Relaxed structures: amorphous P0.7La0.3O2.2 on GaN

The learned potential PET-MAD made the insulator by melting and quenching. DFT then relaxed each cell, the stacks only partly.

A periodic stack with two interfaces, and hydrogen caps where the channel is cut (Ga120H18La10N120O84P24), relaxed in r2SCAN:
376
Lattice="9.5674 5.5237 0 -9.5674 5.5237 0 0 0 47.0688" pbc="T T T"
Ga -0.049 5.534 0.009
Ga 6.344 5.553 -0.005
Ga -1.584 8.311 0.04
Ga 1.601 8.305 0.047
Ga 0.007 0.039 0.051
Ga 1.599 2.766 0.055
Ga 4.806 2.836 0.07
Ga 3.203 5.552 0.094
N -3.188 1.885 0.577
N -4.781 4.635 0.645
N -1.66 4.62 0.606
N 1.566 4.627 0.608
N 7.959 4.64 0.608
N -6.353 7.369 0.602
N 0.008 7.372 0.636
N 0.007 1.87 0.729
N -7.996 4.623 0.682
N -3.174 7.413 0.667
N 3.188 7.383 0.694
N 4.789 4.651 0.762
Ga -3.19 1.849 2.562
Ga -0.002 1.844 2.628
Ga -7.976 4.607 2.605
Ga -4.782 4.607 2.583
Ga -1.611 4.602 2.573
Ga 1.589 4.607 2.587
Ga 4.788 4.611 2.646
Ga 7.968 4.611 2.58
Ga -6.374 7.36 2.579
Ga -3.187 7.369 2.604
Ga 0.005 7.366 2.593
Ga 3.192 7.369 2.612
N 0 0 3.237
N -4.784 2.762 3.237
N -1.595 2.762 3.237
N 1.595 2.762 3.237
N 4.784 2.762 3.237
N -6.378 5.524 3.237
N -3.189 5.524 3.237
N 0 5.524 3.237
N 3.189 5.524 3.237
N 6.378 5.524 3.237
N -1.595 8.286 3.237
N 1.595 8.286 3.237
Ga 0 0 5.194
Ga -4.784 2.762 5.194
Ga -1.595 2.762 5.194
Ga 1.595 2.762 5.194
Ga 4.784 2.762 5.194
Ga -6.378 5.524 5.194
Ga -3.189 5.524 5.194
Ga 0 5.524 5.194
Ga 3.189 5.524 5.194
Ga 6.378 5.524 5.194
Ga -1.595 8.286 5.194
Ga 1.595 8.286 5.194
N -3.189 1.841 5.835
N 0 1.841 5.835
N 3.189 1.841 5.835
N -7.973 4.603 5.835
N -4.784 4.603 5.835
N -1.595 4.603 5.835
N 1.595 4.603 5.835
N 4.784 4.603 5.835
N 7.973 4.603 5.835
N -3.189 7.365 5.835
N 0 7.365 5.835
N 3.189 7.365 5.835
Ga -3.189 1.841 7.792
Ga 0 1.841 7.792
Ga 3.189 1.841 7.792
Ga -7.973 4.603 7.792
Ga -4.784 4.603 7.792
Ga -1.595 4.603 7.792
Ga 1.595 4.603 7.792
Ga 4.784 4.603 7.792
Ga 7.973 4.603 7.792
Ga -3.189 7.365 7.792
Ga 0 7.365 7.792
Ga 3.189 7.365 7.792
N 0 0 8.432
N -4.784 2.762 8.432
N -1.595 2.762 8.432
N 1.595 2.762 8.432
N 4.784 2.762 8.432
N -6.378 5.524 8.432
N -3.189 5.524 8.432
N 0 5.524 8.432
N 3.189 5.524 8.432
N 6.378 5.524 8.432
N -1.595 8.286 8.432
N 1.595 8.286 8.432
Ga 0 0 10.389
Ga -4.784 2.762 10.389
Ga -1.595 2.762 10.389
Ga 1.595 2.762 10.389
Ga 4.784 2.762 10.389
Ga -6.378 5.524 10.389
Ga -3.189 5.524 10.389
Ga 0 5.524 10.389
Ga 3.189 5.524 10.389
Ga 6.378 5.524 10.389
Ga -1.595 8.286 10.389
Ga 1.595 8.286 10.389
N -3.189 1.841 11.029
N 0 1.841 11.029
N 3.189 1.841 11.029
N -7.973 4.603 11.029
N -4.784 4.603 11.029
N -1.595 4.603 11.029
N 1.595 4.603 11.029
N 4.784 4.603 11.029
N 7.973 4.603 11.029
N -3.189 7.365 11.029
N 0 7.365 11.029
N 3.189 7.365 11.029
H -3.189 1.841 12.049
H 0 1.841 12.049
H 3.189 1.841 12.049
H -7.973 4.603 12.049
H -1.595 4.603 12.049
H 4.784 4.603 12.049
H -3.189 7.365 12.049
H 0 7.365 12.049
H 3.189 7.365 12.049
H -3.189 1.841 16.009
H 0 1.841 16.009
H 3.189 1.841 16.009
H -7.973 4.603 16.009
H -1.595 4.603 16.009
H 4.784 4.603 16.009
H -3.189 7.365 16.009
H 0 7.365 16.009
H 3.189 7.365 16.009
N -3.189 1.841 17.029
N 0 1.841 17.029
N 3.189 1.841 17.029
N -7.973 4.603 17.029
N -4.784 4.603 17.029
N -1.595 4.603 17.029
N 1.595 4.603 17.029
N 4.784 4.603 17.029
N 7.973 4.603 17.029
N -3.189 7.365 17.029
N 0 7.365 17.029
N 3.189 7.365 17.029
Ga 0 0 17.669
Ga -4.784 2.762 17.669
Ga -1.595 2.762 17.669
Ga 1.595 2.762 17.669
Ga 4.784 2.762 17.669
Ga -6.378 5.524 17.669
Ga -3.189 5.524 17.669
Ga 0 5.524 17.669
Ga 3.189 5.524 17.669
Ga 6.378 5.524 17.669
Ga -1.595 8.286 17.669
Ga 1.595 8.286 17.669
N 0 0 19.626
N -4.784 2.762 19.626
N -1.595 2.762 19.626
N 1.595 2.762 19.626
N 4.784 2.762 19.626
N -6.378 5.524 19.626
N -3.189 5.524 19.626
N 0 5.524 19.626
N 3.189 5.524 19.626
N 6.378 5.524 19.626
N -1.595 8.286 19.626
N 1.595 8.286 19.626
Ga -3.189 1.841 20.266
Ga 0 1.841 20.266
Ga 3.189 1.841 20.266
Ga -7.973 4.603 20.266
Ga -4.784 4.603 20.266
Ga -1.595 4.603 20.266
Ga 1.595 4.603 20.266
Ga 4.784 4.603 20.266
Ga 7.973 4.603 20.266
Ga -3.189 7.365 20.266
Ga 0 7.365 20.266
Ga 3.189 7.365 20.266
N -3.189 1.841 22.223
N 0 1.841 22.223
N 3.189 1.841 22.223
N -7.973 4.603 22.223
N -4.784 4.603 22.223
N -1.595 4.603 22.223
N 1.595 4.603 22.223
N 4.784 4.603 22.223
N 7.973 4.603 22.223
N -3.189 7.365 22.223
N 0 7.365 22.223
N 3.189 7.365 22.223
Ga 0 0 22.863
Ga -4.784 2.762 22.863
Ga -1.595 2.762 22.863
Ga 1.595 2.762 22.863
Ga 4.784 2.762 22.863
Ga -6.378 5.524 22.863
Ga -3.189 5.524 22.863
Ga 0 5.524 22.863
Ga 3.189 5.524 22.863
Ga 6.378 5.524 22.863
Ga -1.595 8.286 22.863
Ga 1.595 8.286 22.863
N 0 0 24.82
N -4.784 2.762 24.82
N -1.595 2.762 24.82
N 1.595 2.762 24.82
N 4.784 2.762 24.82
N -6.378 5.524 24.82
N -3.189 5.524 24.82
N 0 5.524 24.82
N 3.189 5.524 24.82
N 6.378 5.524 24.82
N -1.595 8.286 24.82
N 1.595 8.286 24.82
Ga 3.194 1.843 25.427
Ga -1.59 4.599 25.416
Ga -1.587 10.129 25.425
Ga 0.004 1.831 25.468
Ga -4.786 4.59 25.463
Ga 1.601 4.604 25.49
Ga 4.786 4.596 25.471
Ga -3.191 7.369 25.481
Ga 0.002 7.365 25.473
Ga 3.189 7.364 25.462
Ga 6.378 7.363 25.471
Ga 1.585 10.13 25.47
N -1.577 4.572 27.316
N -6.363 7.355 27.328
N -1.565 10.111 27.315
N 0.022 1.81 27.431
N -4.787 4.55 27.425
N 4.801 4.569 27.422
N 0.013 7.342 27.439
N 3.188 7.35 27.392
N 6.392 7.341 27.434
N 1.579 10.129 27.423
N 1.621 4.593 27.494
N -3.184 7.343 27.467
Ga -1.571 2.737 27.985
Ga 1.627 2.718 28.019
Ga -6.375 5.513 27.973
Ga -3.179 5.473 27.97
Ga -0.017 5.5 28.02
Ga 6.42 5.474 28
Ga -1.575 8.298 28.029
Ga 1.607 8.284 28.041
Ga 3.241 5.531 28.076
Ga 4.777 8.234 28.086
Ga -4.8 8.258 28.071
Ga -0.023 11.015 28.093
O -2.941 5.023 29.746
O -1.357 3.018 29.841
O 6.684 5.206 29.787
O -0.393 5.322 29.847
O -6.282 5.816 29.776
O 1.855 8.501 29.814
O -1.431 8.67 29.806
O 1.86 2.406 29.862
O 4.392 2.554 29.893
O 9.181 5.441 29.938
O 3.565 5.662 29.889
O 4.771 7.892 29.9
P -1.617 4.489 30.289
P -6.363 7.224 30.391
P -1.618 10.081 30.421
P 4.206 6.755 30.782
P 1.889 8.407 31.35
O 3.029 7.313 31.665
O -1.688 4.395 31.822
O 5.204 6.253 31.763
O -2.243 6.913 31.854
O -6.562 7.149 31.874
O 0.621 7.838 31.891
O -1.729 10.024 31.913
O -7.187 4.158 31.965
La 0.574 2.408 32.189
P -2.526 5.688 32.674
O -3.953 5.232 32.751
O -1.168 1.563 33.475
O 1.856 3.559 33.643
O -8.551 6.087 33.647
La 6.199 5.509 33.746
La -0.851 8.001 33.701
La -6.189 5.237 33.788
O -1.685 5.706 33.922
O 3.997 4.769 34.242
O -3.261 8.452 34.226
P -0.327 0.663 34.444
O 3.881 2.272 34.545
O -1.089 10.379 34.565
P 2.972 3.74 34.659
O -4.993 3.504 34.806
O 1.167 8.409 34.867
P -4.238 7.879 35.226
O 6.33 7.3 35.303
O -4.012 6.309 35.461
P -3.931 3.022 35.74
O -0.088 1.292 35.789
O -2.868 4.187 36.014
O 2.523 3.74 36.081
O -7.264 4.773 36.074
P 1.603 8.935 36.222
O -1.631 6.442 36.416
O -4.267 8.58 36.522
P -2.931 5.694 36.551
O 2.645 7.803 36.692
O -4.532 2.804 37.187
O 0.526 9.06 37.282
O 4.088 5.97 37.495
P 3.804 7.412 37.678
La 0.672 0.476 37.837
O -3.451 5.772 37.939
La 3.689 3.625 38.24
O -6.526 6.487 38.627
O 1.207 3.054 38.711
O 8.188 5.407 38.845
O 5.963 3.98 38.905
La -1.202 6.728 38.919
O -0.931 4.372 39.051
O 1.206 6.257 39.125
O 3.561 7.915 39.067
P 7.198 4.463 39.62
P 0.136 3.528 39.686
O -1.472 8.78 40.029
P -6.699 6.062 40.091
O 3.168 4.875 40.211
O -8.144 5.452 40.196
P 1.891 5.723 40.357
O -0.378 2.363 40.508
O -5.705 5.02 40.58
O 0.864 4.496 40.85
O 6.873 5.28 40.897
O 2.923 1.817 40.963
O -2.185 5.883 41.07
La 4.071 8.367 41.257
La 9.012 5.763 41.499
O 2.126 6.733 41.454
O -3.09 3.483 41.625
P -2.59 4.827 42.021
La 2.646 3.338 42.572
O -3.761 5.366 42.981
O -1.041 9.375 43.049
O -1.389 4.631 43.107
O 0.305 1.8 43.249
O 3.063 9.135 43.233
O 4.566 4.667 43.281
O -0.469 6.967 43.325
O -2.882 7.665 43.409
O -5.35 7.17 43.543
O 1.066 4.944 43.56
P -0.277 5.472 43.837
P -1.421 8.168 43.786
P -4.02 6.634 43.87
P 0.147 1.806 44.745
P 3.092 9.154 44.723
P 4.75 4.771 44.762
O -1.114 2.57 45.246
O 5.992 5.584 45.233
O 0.074 0.36 45.3
O 1.429 2.531 45.294
O -6.511 5.086 45.27
O -0.637 5.511 45.318
O -3.727 6.177 45.298
O -1.371 8.287 45.291
O 1.862 8.383 45.299
O 4.406 8.483 45.255
O 4.913 3.347 45.384
O 3.456 5.406 45.357
Ga -3.244 5.603 47.038
Ga -4.812 2.79 47.059
Ga -1.557 2.769 47.054
Ga -6.394 5.511 47.055

A periodic stack with two interfaces, and hydrogen caps where the channel is cut (Ga120H18La10N120O84P24), relaxed in r2SCAN:
376
Lattice="9.5674 5.5237 0 -9.5674 5.5237 0 0 0 46.9292" pbc="T T T"
Ga -4.77 2.768 0.025
Ga -1.591 2.756 0.035
Ga 1.613 2.751 0.045
Ga -3.209 5.538 0.008
Ga -6.433 5.541 0.076
Ga 6.385 5.517 0.099
Ga 9.551 5.523 0.202
N -4.817 4.608 0.613
N -1.605 4.604 0.64
N 1.65 4.627 0.582
N 0.024 7.33 0.565
N -3.189 7.369 0.619
N 3.171 7.385 0.599
N -1.613 10.07 0.641
N 3.166 1.833 0.69
N -3.168 1.854 0.686
N 0.001 1.851 0.702
N 4.795 4.596 0.66
N 1.577 10.11 0.744
Ga -3.183 1.847 2.617
Ga 3.188 1.844 2.608
Ga 0.001 1.85 2.629
Ga -4.789 4.604 2.586
Ga -1.596 4.605 2.587
Ga 1.607 4.613 2.562
Ga 4.778 4.596 2.59
Ga -3.192 7.371 2.568
Ga 0.005 7.36 2.554
Ga 3.182 7.366 2.568
Ga -1.605 10.109 2.607
Ga 1.6 10.119 2.647
N 0 0 3.237
N -4.784 2.762 3.237
N -1.595 2.762 3.237
N 1.595 2.762 3.237
N 4.784 2.762 3.237
N -6.378 5.524 3.237
N -3.189 5.524 3.237
N 0 5.524 3.237
N 3.189 5.524 3.237
N 6.378 5.524 3.237
N -1.595 8.286 3.237
N 1.595 8.286 3.237
Ga 0 0 5.194
Ga -4.784 2.762 5.194
Ga -1.595 2.762 5.194
Ga 1.595 2.762 5.194
Ga 4.784 2.762 5.194
Ga -6.378 5.524 5.194
Ga -3.189 5.524 5.194
Ga 0 5.524 5.194
Ga 3.189 5.524 5.194
Ga 6.378 5.524 5.194
Ga -1.595 8.286 5.194
Ga 1.595 8.286 5.194
N -3.189 1.841 5.835
N 0 1.841 5.835
N 3.189 1.841 5.835
N -7.973 4.603 5.835
N -4.784 4.603 5.835
N -1.595 4.603 5.835
N 1.595 4.603 5.835
N 4.784 4.603 5.835
N 7.973 4.603 5.835
N -3.189 7.365 5.835
N 0 7.365 5.835
N 3.189 7.365 5.835
Ga -3.189 1.841 7.792
Ga 0 1.841 7.792
Ga 3.189 1.841 7.792
Ga -7.973 4.603 7.792
Ga -4.784 4.603 7.792
Ga -1.595 4.603 7.792
Ga 1.595 4.603 7.792
Ga 4.784 4.603 7.792
Ga 7.973 4.603 7.792
Ga -3.189 7.365 7.792
Ga 0 7.365 7.792
Ga 3.189 7.365 7.792
N 0 0 8.432
N -4.784 2.762 8.432
N -1.595 2.762 8.432
N 1.595 2.762 8.432
N 4.784 2.762 8.432
N -6.378 5.524 8.432
N -3.189 5.524 8.432
N 0 5.524 8.432
N 3.189 5.524 8.432
N 6.378 5.524 8.432
N -1.595 8.286 8.432
N 1.595 8.286 8.432
Ga 0 0 10.389
Ga -4.784 2.762 10.389
Ga -1.595 2.762 10.389
Ga 1.595 2.762 10.389
Ga 4.784 2.762 10.389
Ga -6.378 5.524 10.389
Ga -3.189 5.524 10.389
Ga 0 5.524 10.389
Ga 3.189 5.524 10.389
Ga 6.378 5.524 10.389
Ga -1.595 8.286 10.389
Ga 1.595 8.286 10.389
N -3.189 1.841 11.029
N 0 1.841 11.029
N 3.189 1.841 11.029
N -7.973 4.603 11.029
N -4.784 4.603 11.029
N -1.595 4.603 11.029
N 1.595 4.603 11.029
N 4.784 4.603 11.029
N 7.973 4.603 11.029
N -3.189 7.365 11.029
N 0 7.365 11.029
N 3.189 7.365 11.029
H -3.189 1.841 12.049
H 0 1.841 12.049
H 3.189 1.841 12.049
H -7.973 4.603 12.049
H -1.595 4.603 12.049
H 4.784 4.603 12.049
H -3.189 7.365 12.049
H 0 7.365 12.049
H 3.189 7.365 12.049
H -3.189 1.841 16.009
H 0 1.841 16.009
H 3.189 1.841 16.009
H -7.973 4.603 16.009
H -1.595 4.603 16.009
H 4.784 4.603 16.009
H -3.189 7.365 16.009
H 0 7.365 16.009
H 3.189 7.365 16.009
N -3.189 1.841 17.029
N 0 1.841 17.029
N 3.189 1.841 17.029
N -7.973 4.603 17.029
N -4.784 4.603 17.029
N -1.595 4.603 17.029
N 1.595 4.603 17.029
N 4.784 4.603 17.029
N 7.973 4.603 17.029
N -3.189 7.365 17.029
N 0 7.365 17.029
N 3.189 7.365 17.029
Ga 0 0 17.669
Ga -4.784 2.762 17.669
Ga -1.595 2.762 17.669
Ga 1.595 2.762 17.669
Ga 4.784 2.762 17.669
Ga -6.378 5.524 17.669
Ga -3.189 5.524 17.669
Ga 0 5.524 17.669
Ga 3.189 5.524 17.669
Ga 6.378 5.524 17.669
Ga -1.595 8.286 17.669
Ga 1.595 8.286 17.669
N 0 0 19.626
N -4.784 2.762 19.626
N -1.595 2.762 19.626
N 1.595 2.762 19.626
N 4.784 2.762 19.626
N -6.378 5.524 19.626
N -3.189 5.524 19.626
N 0 5.524 19.626
N 3.189 5.524 19.626
N 6.378 5.524 19.626
N -1.595 8.286 19.626
N 1.595 8.286 19.626
Ga -3.189 1.841 20.266
Ga 0 1.841 20.266
Ga 3.189 1.841 20.266
Ga -7.973 4.603 20.266
Ga -4.784 4.603 20.266
Ga -1.595 4.603 20.266
Ga 1.595 4.603 20.266
Ga 4.784 4.603 20.266
Ga 7.973 4.603 20.266
Ga -3.189 7.365 20.266
Ga 0 7.365 20.266
Ga 3.189 7.365 20.266
N -3.189 1.841 22.223
N 0 1.841 22.223
N 3.189 1.841 22.223
N -7.973 4.603 22.223
N -4.784 4.603 22.223
N -1.595 4.603 22.223
N 1.595 4.603 22.223
N 4.784 4.603 22.223
N 7.973 4.603 22.223
N -3.189 7.365 22.223
N 0 7.365 22.223
N 3.189 7.365 22.223
Ga 0 0 22.863
Ga -4.784 2.762 22.863
Ga -1.595 2.762 22.863
Ga 1.595 2.762 22.863
Ga 4.784 2.762 22.863
Ga -6.378 5.524 22.863
Ga -3.189 5.524 22.863
Ga 0 5.524 22.863
Ga 3.189 5.524 22.863
Ga 6.378 5.524 22.863
Ga -1.595 8.286 22.863
Ga 1.595 8.286 22.863
N 0 0 24.82
N -4.784 2.762 24.82
N -1.595 2.762 24.82
N 1.595 2.762 24.82
N 4.784 2.762 24.82
N -6.378 5.524 24.82
N -3.189 5.524 24.82
N 0 5.524 24.82
N 3.189 5.524 24.82
N 6.378 5.524 24.82
N -1.595 8.286 24.82
N 1.595 8.286 24.82
Ga 0.003 1.838 25.447
Ga 3.185 1.838 25.461
Ga -4.772 4.606 25.467
Ga -1.596 4.61 25.477
Ga 1.597 4.595 25.467
Ga 4.774 4.597 25.458
Ga 7.982 4.612 25.455
Ga -3.182 7.377 25.464
Ga 0.002 7.378 25.461
Ga 3.186 7.352 25.481
Ga 6.367 7.352 25.47
Ga 1.593 10.124 25.462
N -0.011 1.846 27.373
N -4.719 4.606 27.415
N 1.581 4.567 27.413
N 4.751 4.567 27.389
N 8.016 4.648 27.385
N -6.396 7.339 27.4
N 3.191 7.309 27.437
N 6.348 7.308 27.443
N -3.139 7.419 27.399
N 0.016 7.391 27.409
N 1.606 10.112 27.395
N -1.592 4.613 27.471
Ga -1.607 2.735 27.974
Ga 1.585 2.728 28.048
Ga 6.367 5.431 28.026
Ga -9.528 5.544 28.048
Ga -6.351 5.502 28.014
Ga 0.024 5.543 28.006
Ga -4.788 8.262 28.04
Ga -1.543 8.343 28.049
Ga 4.785 8.269 28.045
Ga 3.174 5.458 28.098
Ga -3.165 5.593 28.084
Ga 1.609 8.276 28.066
O 6.184 4.619 29.706
O -4.938 7.519 29.72
O -1.835 2.46 29.772
O 3.117 4.815 29.826
O -6.285 5.026 29.801
O 0.399 5.989 29.755
O -1.272 8.811 29.844
O 0.302 0.196 29.878
O 1.399 2.448 29.871
O -2.964 6.003 29.9
O 1.971 8.396 29.895
O 4.503 8.36 29.893
P 3.24 9.125 30.355
P -3.931 6.913 30.713
P -2.4 9.442 30.691
P 0.935 1.28 30.769
O -0.736 4.263 30.998
P -1.413 2.873 31.178
P 0.182 5.551 31.192
O -3.145 8.174 31.304
P 3.122 4.709 31.37
O -0.271 1.909 31.647
O 7.487 4.829 31.823
O 1.56 5.107 31.804
O -7.687 6.314 31.792
O 3.279 3.327 31.887
O -6.313 3.715 31.881
O -4.523 6.228 31.883
O 4.029 5.752 31.967
O -2.543 2.786 32.123
O -0.449 6.51 32.108
La 6 6.411 33.182
P 3.084 8.757 33.418
O 1.814 7.983 33.543
La -6.101 7.008 33.552
O 4.353 7.979 33.74
O -0.721 4.151 33.825
O -6.389 4.527 34.229
O 4.709 3.428 34.307
La 0.318 6.288 34.49
O -1.944 7.083 34.703
O -0.831 1.849 34.905
O 1.659 1.651 35.032
P -1.284 3.408 35.015
O -2.8 3.244 35.064
O 6.298 5.196 35.149
O -4.218 6.205 35.449
P 5.387 4.046 35.491
O 2.207 5.196 35.511
O 0.148 10.689 35.641
P 0.393 1.133 35.683
P -2.97 6.982 35.782
La -4.898 3.689 36.139
O -0.697 4.049 36.269
O 3.884 6.948 36.271
O -3.365 8.462 36.278
O 4.374 4.483 36.599
P 3.203 5.64 36.586
O 0.131 7.055 36.803
O -2.305 6.446 37.109
O 0.289 1.553 37.159
O -6.961 4.355 37.572
P -0.945 6.931 37.87
La 0.883 3.826 38.036
O -4.255 4.992 38.01
O 2.602 5.458 37.954
La 0.083 10.154 38.009
O -1.26 8.263 38.51
O 2.596 2.145 38.624
O 3.841 8.086 38.841
O -0.669 5.812 38.877
P 2.861 9.23 38.937
O -2.899 1.835 39.179
P -4.453 5.381 39.429
O -4.716 6.95 39.583
O 1.55 9.042 39.639
O -0.795 0.474 39.734
O -0.719 3.02 39.772
P -1.579 1.755 39.944
P 3.431 2.168 39.857
O -5.846 4.735 39.924
O 3.901 3.656 40.153
O -3.389 4.921 40.384
O 1.548 4.606 40.537
O 3.652 6.008 40.895
La 5.072 7.78 40.859
P 2.981 4.669 41.079
O -6.724 7.111 41.103
La -0.851 5.023 41.248
O -2.068 1.78 41.456
O 3.09 4.135 42.489
O -0.666 7.009 42.742
O -2.515 4.668 42.914
O 0.034 3.323 43.05
O 5.391 6.597 43.11
O -1.82 9.269 43.075
O -8.417 5.151 43.181
O -4.907 5.521 43.219
La 8.148 5.981 43.221
La 3.196 1.971 43.429
O -3.069 7.128 43.359
P -1.637 7.83 43.541
P -3.472 5.573 43.643
P 0.002 3.483 44.538
P -8.214 4.793 44.623
P 5.07 6.546 44.577
O 4.422 2.633 45.14
O -1.219 2.659 45.11
O 1.301 2.793 45.119
O -0.041 4.923 45.079
O -3.269 5.351 45.15
O 3.811 5.796 45.06
O -1.354 7.83 45.066
O 5.007 7.989 45.143
O 1.554 8.852 45.062
O -7.027 5.626 45.217
O 6.356 5.809 45.178
O 0.014 10.855 45.287
Ga 4.76 2.751 46.857
Ga 0 5.475 46.876
Ga 3.268 5.542 46.861
Ga -1.593 8.23 46.854
Ga 1.587 8.329 46.896
